Relaxed surfaces of LiBiO3 (R-3)

Miller indices refer to the conventional cell with roughly a = 5.5 Å, c = 14.2 Å. A slab's termination, or an adsorbate's site, needn't be the most stable one. Unless it was free, the lattice is the bulk crystal's, which may come from another functional.

A (0001) slab (6 Bi, 6 Li and 18 O atoms), relaxed in r2SCAN+rVV10:
30
Lattice="5.4375 0 0 -2.7187 4.709 0 0 0 27.8149" pbc="T T F"
Li 0 0 7.63
O 1.906 0.051 7.983
O 4.44 1.625 7.983
O 1.81 3.033 7.983
Bi 0 3.139 9.005
Bi 2.719 1.57 9.232
O 0.918 1.722 10.297
O -1.686 3.053 10.297
O 0.769 4.643 10.297
Li 0 0 11.088
Li 0 3.139 12.056
O 1.637 0.041 12.754
O 4.583 1.398 12.754
O 1.936 3.271 12.754
Bi 2.719 1.57 13.656
Bi 0 0 14.159
O 3.573 0.172 15.061
O 1.081 1.529 15.061
O 3.502 3.008 15.061
Li 0 3.139 15.759
Li 2.719 1.57 16.727
O -0.769 1.636 17.517
O 1.686 3.225 17.517
O -0.918 4.557 17.517
Bi 0 0 18.583
Bi 0 3.139 18.81
O 0.813 1.519 19.832
O -1.81 3.246 19.832
O 0.997 4.654 19.832
Li 2.719 1.57 20.185

A (0001) slab (10 Bi, 10 Li and 30 O atoms), relaxed in r2SCAN+rVV10 with the first 20 atoms held:
50
Lattice="5.4375 0 0 -2.7187 4.709 0 0 0 37.3359" pbc="T T F"
Bi 0 0 14.13
O 3.589 0.173 15.07
O 1.073 1.514 15.07
O 3.493 3.022 15.07
Li 0 3.139 15.824
Li 2.719 1.57 16.751
O -0.775 1.687 17.505
O 1.645 3.195 17.505
O -0.871 4.536 17.505
Bi 0 0 18.445
Bi 0 3.139 18.891
O 0.775 1.453 19.831
O -1.848 3.312 19.831
O 1.073 4.654 19.831
Li 2.719 1.57 20.585
Li 0 0 21.511
O 1.944 0.117 22.265
O 4.364 1.625 22.265
O 1.848 2.967 22.265
Bi 0 3.139 23.206
Li 0 0 7.619
O 1.905 0.052 7.975
O 4.44 1.624 7.975
O 1.811 3.033 7.975
Bi 0 3.139 8.995
Bi 2.719 1.57 9.225
O 0.916 1.721 10.287
O -1.686 3.056 10.287
O 0.771 4.642 10.287
Li 0 0 11.058
Li 0 3.139 12.054
O 1.647 0.047 12.748
O 4.573 1.402 12.748
O 1.936 3.259 12.748
Bi 2.719 1.57 13.68
Bi 2.719 1.57 23.656
O 0.864 1.737 24.588
O -1.647 3.092 24.588
O 0.782 4.589 24.588
Li 0 0 25.282
Li 0 3.139 26.278
O 1.686 0.084 27.049
O 4.522 1.419 27.049
O 1.948 3.207 27.049
Bi 2.719 1.57 28.111
Bi 0 0 28.341
O 3.627 0.106 29.361
O 0.998 1.515 29.361
O 3.532 3.088 29.361
Li 0 3.139 29.717
